Relaxed structures from a DFT study of Si(CH3)3(OH) adsorbed on Mo(110)

They can include metastable forms and reference structures, such as a clean host or a free molecule. Learned potentials proposed many of the starting structures, and made any amorphous part.

A slab (C3H10Mo64OSi), relaxed in rev-vdW-DF2 with the first 32 atoms held:
79
Lattice="10.9074 0 0 -3.6358 10.2836 0 0 0 25" pbc="T T F"
Mo 0 0 6
Mo 2.727 0 6
Mo 5.454 0 6
Mo 8.181 0 6
Mo -0.909 2.571 6
Mo 1.818 2.571 6
Mo 4.545 2.571 6
Mo 7.272 2.571 6
Mo -1.818 5.142 6
Mo 0.909 5.142 6
Mo 3.636 5.142 6
Mo 6.363 5.142 6
Mo -2.727 7.713 6
Mo 0 7.713 6
Mo 2.727 7.713 6
Mo 5.454 7.713 6
Mo 0.909 1.285 8.226
Mo 3.636 1.285 8.226
Mo 6.363 1.285 8.226
Mo 9.089 1.285 8.226
Mo 0 3.856 8.226
Mo 2.727 3.856 8.226
Mo 5.454 3.856 8.226
Mo 8.181 3.856 8.226
Mo -0.909 6.427 8.226
Mo 1.818 6.427 8.226
Mo 4.545 6.427 8.226
Mo 7.272 6.427 8.226
Mo -1.818 8.998 8.226
Mo 0.909 8.998 8.226
Mo 3.636 8.998 8.226
Mo 6.363 8.998 8.226
Mo 0 0 10.46
Mo 5.453 0.001 10.459
Mo 8.179 -0.001 10.462
Mo 1.82 2.574 10.463
Mo 4.53 2.583 10.47
Mo 7.27 2.569 10.459
Mo 9.997 2.57 10.463
Mo -1.817 5.141 10.46
Mo 0.925 5.132 10.47
Mo 3.636 5.143 10.455
Mo 6.365 5.141 10.463
Mo -2.727 7.711 10.463
Mo -0.001 7.71 10.46
Mo 2.726 7.715 10.462
Mo 5.452 7.71 10.463
Mo -0.908 10.282 10.464
Mo 0.891 1.26 12.592
Mo 3.626 1.263 12.58
Mo 6.366 1.28 12.599
Mo 9.082 1.286 12.607
Mo -0.015 3.839 12.582
Mo 5.457 3.869 12.581
Mo 8.182 3.855 12.599
Mo -0.913 6.428 12.602
Mo 1.828 6.433 12.579
Mo 4.559 6.448 12.589
Mo 7.281 6.427 12.603
Mo -1.815 8.991 12.607
Mo 0.908 8.997 12.601
Mo 3.632 9.006 12.601
Mo 6.363 8.998 12.603
Mo 2.727 3.86 12.715
O 2.62 3.68 14.934
H 2.051 2.886 15.032
H 5.676 4.356 15.497
H 3.557 6.622 15.584
H 5.324 2.764 16.216
C 5.164 3.847 16.334
Si 3.352 4.274 16.38
C 3.055 6.111 16.423
H 1.982 6.348 16.36
H 5.662 4.17 17.263
H 3.449 6.541 17.358
H 2.59 2.282 17.669
C 2.455 3.371 17.749
H 1.376 3.587 17.733
H 2.842 3.679 18.733

A slab (C3H10Mo64OSi), relaxed in rev-vdW-DF2 with the first 32 atoms held:
79
Lattice="10.9074 0 0 -3.6358 10.2836 0 0 0 25" pbc="T T F"
Mo 0 0 6
Mo 2.727 0 6
Mo 5.454 0 6
Mo 8.181 0 6
Mo -0.909 2.571 6
Mo 1.818 2.571 6
Mo 4.545 2.571 6
Mo 7.272 2.571 6
Mo -1.818 5.142 6
Mo 0.909 5.142 6
Mo 3.636 5.142 6
Mo 6.363 5.142 6
Mo -2.727 7.713 6
Mo 0 7.713 6
Mo 2.727 7.713 6
Mo 5.454 7.713 6
Mo 0.909 1.285 8.226
Mo 3.636 1.285 8.226
Mo 6.363 1.285 8.226
Mo 9.089 1.285 8.226
Mo 0 3.856 8.226
Mo 2.727 3.856 8.226
Mo 5.454 3.856 8.226
Mo 8.181 3.856 8.226
Mo -0.909 6.427 8.226
Mo 1.818 6.427 8.226
Mo 4.545 6.427 8.226
Mo 7.272 6.427 8.226
Mo -1.818 8.998 8.226
Mo 0.909 8.998 8.226
Mo 3.636 8.998 8.226
Mo 6.363 8.998 8.226
Mo 0.002 0.001 10.462
Mo 2.728 -0.001 10.459
Mo 5.453 0.002 10.463
Mo 8.181 0 10.46
Mo -0.907 2.574 10.463
Mo 1.819 2.568 10.462
Mo 4.546 2.573 10.46
Mo 7.272 2.573 10.463
Mo 0.908 5.141 10.454
Mo 6.362 5.142 10.46
Mo 9.087 5.142 10.462
Mo 3.62 5.151 10.471
Mo -2.725 7.714 10.46
Mo 0.014 7.701 10.47
Mo 2.725 7.709 10.464
Mo 5.456 7.713 10.463
Mo 0.913 1.277 12.601
Mo 3.638 1.286 12.601
Mo 6.36 1.293 12.607
Mo 9.09 1.286 12.602
Mo -0.015 3.836 12.588
Mo 2.716 3.85 12.58
Mo 5.458 3.856 12.601
Mo 8.172 3.857 12.602
Mo -0.91 6.415 12.581
Mo 4.562 6.445 12.581
Mo 7.271 6.429 12.6
Mo -1.82 9.002 12.6
Mo 0.919 9.021 12.581
Mo 3.655 9.025 12.591
Mo 6.371 8.998 12.607
Mo 1.818 6.426 12.715
O 1.95 6.609 14.931
H 2.515 7.406 15.025
H 1.419 3.572 15.568
H -0.963 5.578 15.573
H 2.967 4.024 16.319
H -0.779 7.185 16.32
C 1.874 4.127 16.406
Si 1.357 5.915 16.395
C -0.493 6.125 16.409
H 1.556 3.638 17.341
H -0.923 5.73 17.344
H 3.291 6.82 17.678
C 2.195 6.905 17.741
H 1.929 7.972 17.684
H 1.891 6.541 18.735

A slab (C3H10Mo64OSi), relaxed in rev-vdW-DF2 with the first 32 atoms held:
79
Lattice="10.9074 0 0 -3.6358 10.2836 0 0 0 25" pbc="T T F"
Mo 0 0 6
Mo 2.727 0 6
Mo 5.454 0 6
Mo 8.181 0 6
Mo -0.909 2.571 6
Mo 1.818 2.571 6
Mo 4.545 2.571 6
Mo 7.272 2.571 6
Mo -1.818 5.142 6
Mo 0.909 5.142 6
Mo 3.636 5.142 6
Mo 6.363 5.142 6
Mo -2.727 7.713 6
Mo 0 7.713 6
Mo 2.727 7.713 6
Mo 5.454 7.713 6
Mo 0.909 1.285 8.226
Mo 3.636 1.285 8.226
Mo 6.363 1.285 8.226
Mo 9.089 1.285 8.226
Mo 0 3.856 8.226
Mo 2.727 3.856 8.226
Mo 5.454 3.856 8.226
Mo 8.181 3.856 8.226
Mo -0.909 6.427 8.226
Mo 1.818 6.427 8.226
Mo 4.545 6.427 8.226
Mo 7.272 6.427 8.226
Mo -1.818 8.998 8.226
Mo 0.909 8.998 8.226
Mo 3.636 8.998 8.226
Mo 6.363 8.998 8.226
Mo 2.711 0.009 10.471
Mo 5.453 0.001 10.459
Mo 8.178 0.001 10.462
Mo 10.906 -0.001 10.454
Mo -0.895 2.559 10.47
Mo 1.815 2.568 10.464
Mo 4.547 2.571 10.464
Mo 7.274 2.572 10.46
Mo -1.816 5.141 10.46
Mo 0.909 5.144 10.463
Mo 3.636 5.142 10.46
Mo 6.365 5.143 10.463
Mo -2.725 7.71 10.463
Mo 0.001 7.715 10.459
Mo 2.727 7.714 10.462
Mo 5.455 7.715 10.463
Mo 3.655 1.303 12.58
Mo 6.364 1.287 12.601
Mo 9.089 1.273 12.581
Mo 0.011 3.877 12.582
Mo 2.746 3.884 12.591
Mo 5.462 3.857 12.607
Mo 8.179 3.86 12.601
Mo -0.907 6.426 12.599
Mo 1.816 6.435 12.607
Mo 4.545 6.428 12.603
Mo 7.275 6.419 12.602
Mo -1.828 8.991 12.58
Mo 0.915 8.998 12.6
Mo 3.627 8.999 12.602
Mo 6.347 8.979 12.588
Mo 0.906 1.287 12.714
O 1.066 1.455 14.93
H 1.621 2.258 15.021
H -2.637 8.629 15.492
H 9.281 0.017 15.644
H -1.127 9.272 16.186
C -2.218 9.222 16.324
Si 0.658 0.637 16.394
C 9.707 0.585 16.489
H 9.275 1.597 16.463
H -2.422 8.668 17.255
H 9.378 0.093 17.419
H 2.513 1.765 17.615
C 1.421 1.694 17.734
H 1.006 2.714 17.73
H 1.224 1.26 18.726

A slab (C3H10Mo64OSi), relaxed in rev-vdW-DF2 with the first 32 atoms held:
79
Lattice="10.9074 0 0 -3.6358 10.2836 0 0 0 25" pbc="T T F"
Mo 0 0 6
Mo 2.727 0 6
Mo 5.454 0 6
Mo 8.181 0 6
Mo -0.909 2.571 6
Mo 1.818 2.571 6
Mo 4.545 2.571 6
Mo 7.272 2.571 6
Mo -1.818 5.142 6
Mo 0.909 5.142 6
Mo 3.636 5.142 6
Mo 6.363 5.142 6
Mo -2.727 7.713 6
Mo 0 7.713 6
Mo 2.727 7.713 6
Mo 5.454 7.713 6
Mo 0.909 1.285 8.226
Mo 3.636 1.285 8.226
Mo 6.363 1.285 8.226
Mo 9.089 1.285 8.226
Mo 0 3.856 8.226
Mo 2.727 3.856 8.226
Mo 5.454 3.856 8.226
Mo 8.181 3.856 8.226
Mo -0.909 6.427 8.226
Mo 1.818 6.427 8.226
Mo 4.545 6.427 8.226
Mo 7.272 6.427 8.226
Mo -1.818 8.998 8.226
Mo 0.909 8.998 8.226
Mo 3.636 8.998 8.226
Mo 6.363 8.998 8.226
Mo 2.728 0.001 10.454
Mo 5.457 0 10.462
Mo 8.182 -0.001 10.459
Mo 1.817 2.574 10.462
Mo 4.543 2.568 10.463
Mo 7.271 2.569 10.462
Mo 9.998 2.569 10.46
Mo -1.818 5.14 10.463
Mo 0.908 5.143 10.459
Mo 3.634 5.141 10.462
Mo 6.363 5.142 10.46
Mo -2.725 7.716 10.463
Mo -0.014 7.725 10.471
Mo 2.725 7.711 10.46
Mo 5.452 7.713 10.463
Mo -3.62 10.274 10.471
Mo 0.92 1.292 12.58
Mo 3.651 1.307 12.587
Mo 6.372 1.285 12.602
Mo 9.085 1.286 12.601
Mo 8.183 3.849 12.607
Mo -0.002 3.857 12.6
Mo 2.723 3.865 12.602
Mo 5.454 3.856 12.603
Mo -0.92 6.406 12.581
Mo 1.82 6.423 12.601
Mo 4.537 6.427 12.607
Mo 7.253 6.401 12.591
Mo 0.911 9.011 12.581
Mo 3.636 8.997 12.6
Mo 6.345 8.981 12.581
Mo -1.817 8.999 12.714
O -1.949 8.822 14.931
H -2.511 8.025 15.032
H 2.003 1.61 15.55
H 0.883 10.054 15.553
H 0.492 1.055 16.311
H 0.813 8.446 16.316
C 1.589 1.03 16.393
C 0.455 9.485 16.397
Si -1.405 9.566 16.39
H 1.877 1.548 17.323
H 0.86 9.917 17.326
H -1.827 7.481 17.689
C -2.166 8.526 17.745
H 7.642 8.536 17.689
H -1.88 8.914 18.734

A slab (C3H10Mo64OSi), relaxed in rev-vdW-DF2 with the first 32 atoms held:
79
Lattice="10.9074 0 0 -3.6358 10.2836 0 0 0 25" pbc="T T F"
Mo 0 0 6
Mo 2.727 0 6
Mo 5.454 0 6
Mo 8.181 0 6
Mo -0.909 2.571 6
Mo 1.818 2.571 6
Mo 4.545 2.571 6
Mo 7.272 2.571 6
Mo -1.818 5.142 6
Mo 0.909 5.142 6
Mo 3.636 5.142 6
Mo 6.363 5.142 6
Mo -2.727 7.713 6
Mo 0 7.713 6
Mo 2.727 7.713 6
Mo 5.454 7.713 6
Mo 0.909 1.285 8.226
Mo 3.636 1.285 8.226
Mo 6.363 1.285 8.226
Mo 9.089 1.285 8.226
Mo 0 3.856 8.226
Mo 2.727 3.856 8.226
Mo 5.454 3.856 8.226
Mo 8.181 3.856 8.226
Mo -0.909 6.427 8.226
Mo 1.818 6.427 8.226
Mo 4.545 6.427 8.226
Mo 7.272 6.427 8.226
Mo -1.818 8.998 8.226
Mo 0.909 8.998 8.226
Mo 3.636 8.998 8.226
Mo 6.363 8.998 8.226
Mo 7.269 2.574 10.449
Mo 6.367 5.138 10.45
Mo 0.004 -0.001 10.466
Mo -0.904 2.578 10.457
Mo 1.819 2.571 10.466
Mo 4.547 2.567 10.46
Mo -1.818 5.145 10.459
Mo 0.911 5.145 10.462
Mo 3.636 5.141 10.464
Mo -0.002 7.716 10.463
Mo 2.719 7.711 10.458
Mo 5.452 7.72 10.479
Mo 8.174 7.72 10.462
Mo -0.908 10.282 10.465
Mo 1.825 10.278 10.463
Mo 4.546 10.275 10.473
Mo 9.108 1.357 12.543
Mo 0.919 1.288 12.615
Mo 3.636 1.283 12.597
Mo 6.381 1.301 12.617
Mo 2.716 3.849 12.602
Mo 5.471 3.829 12.597
Mo 0.012 3.862 12.602
Mo 8.169 3.882 12.609
Mo -0.906 6.432 12.599
Mo 1.798 6.425 12.601
Mo 4.534 6.378 12.565
Mo 7.268 6.419 12.602
Mo -1.855 9.005 12.605
Mo 0.942 8.992 12.606
Mo 3.601 9.035 12.641
Mo 6.392 8.943 12.664
O 5.005 9.155 14.575
H 4.815 10.137 14.603
H 5.053 6.096 15.344
H 3.411 6.691 15.728
H 7.525 7.895 15.972
C 4.463 6.708 16.051
Si 5.119 8.442 16.176
H 7.304 9.539 16.612
C 6.916 8.51 16.654
H 3.003 9.554 16.841
H 4.528 6.212 17.034
H 8.04 0.3 17.231
C 4.036 9.546 17.221
H 7.059 8.13 17.678
H 4.012 9.19 18.262
